Relaxed point defects in HgCd4Te5 (R3m)

Each is one defect in a periodic cell, named by the atoms that it adds and removes. Nearby atoms may have rearranged, and its site needn't be the most stable one. Unless it was free, the lattice is the bulk crystal's, which may come from another functional.

One interstitial Zn atom (Cd32Hg8Te40Zn), relaxed in r2SCAN+rVV10 with the lattice free:
81
Lattice="-4.609 -7.9997 -0.007 -9.2324 0.0083 -0.007 -0.0477 21.3272 -37.6459" pbc="T T T"
Te -9.24 13.35 -34.842
Te -4.626 13.343 -34.843
Te -6.94 17.346 -34.836
Te -2.318 17.344 -34.835
Cd -11.551 12.015 -33.929
Cd -6.934 12.011 -33.917
Cd -9.249 16.013 -33.906
Cd -4.629 16.009 -33.923
Te -11.556 12.014 -31.101
Te -6.934 12.01 -31.088
Te -9.254 16.01 -31.075
Te -4.633 16.006 -31.095
Cd -9.249 10.674 -30.179
Cd -4.627 10.673 -30.154
Cd -6.939 14.677 -30.154
Cd -2.336 14.665 -30.146
Te -9.253 10.672 -27.356
Te -4.623 10.673 -27.327
Te -6.937 14.68 -27.327
Te -2.352 14.656 -27.32
Cd -11.551 9.345 -26.389
Cd -6.943 9.337 -26.443
Cd -9.254 13.34 -26.443
Cd -4.657 13.325 -26.351
Te -11.546 9.348 -23.565
Te -6.942 9.332 -23.618
Te -9.258 13.343 -23.618
Te -4.67 13.318 -23.515
Cd -4.644 7.994 -22.68
Cd -9.232 8.005 -22.647
Cd -6.996 11.975 -22.64
Cd -2.319 12.015 -22.64
Te -4.579 8.031 -19.874
Te -11.833 3.844 -19.803
Te -6.849 4.071 -19.82
Te -9.144 8.046 -19.82
Hg -9.349 2.891 -18.966
Hg -11.416 6.471 -18.966
Hg -6.825 6.734 -18.854
Zn -0.185 10.568 -18.74
Hg -2.397 9.291 -17.926
Te -4.498 2.74 -16.055
Te -9.217 2.761 -15.991
Te -2.23 6.642 -15.984
Te -6.861 6.714 -16.014
Cd -11.475 1.378 -15.069
Cd -4.557 5.378 -15.062
Cd -6.832 1.392 -15.014
Cd -9.153 5.391 -15.011
Te -11.495 1.374 -12.243
Te -6.875 1.367 -12.208
Te -9.17 5.381 -12.196
Te -4.57 5.362 -12.236
Cd -9.199 0.026 -11.301
Cd -4.559 0.039 -11.27
Cd -6.868 4.037 -11.27
Cd -2.26 4.032 -11.299
Te -9.184 0.034 -8.477
Te -4.566 0.034 -8.452
Te -6.875 4.033 -8.452
Te -2.262 4.03 -8.472
Cd -11.49 -1.297 -7.533
Cd -6.879 -1.306 -7.537
Cd -9.192 2.7 -7.537
Cd -4.565 2.701 -7.52
Te -13.8 -5.3 -4.72
Te -9.181 -5.303 -4.707
Te -11.495 -1.3 -4.711
Te -6.88 -1.305 -4.713
Cd -9.188 -2.636 -3.779
Cd -4.574 -2.643 -3.778
Cd -6.885 1.361 -3.781
Cd -2.266 1.357 -3.772
Te -11.496 -6.639 -0.966
Te -6.88 -6.644 -0.96
Te -9.192 -2.64 -0.96
Te -4.577 -2.645 -0.956
Hg -13.806 -7.973 -0.034
Hg -9.19 -7.977 -0.027
Hg -11.502 -3.974 -0.027
Hg -6.887 -3.978 -0.02
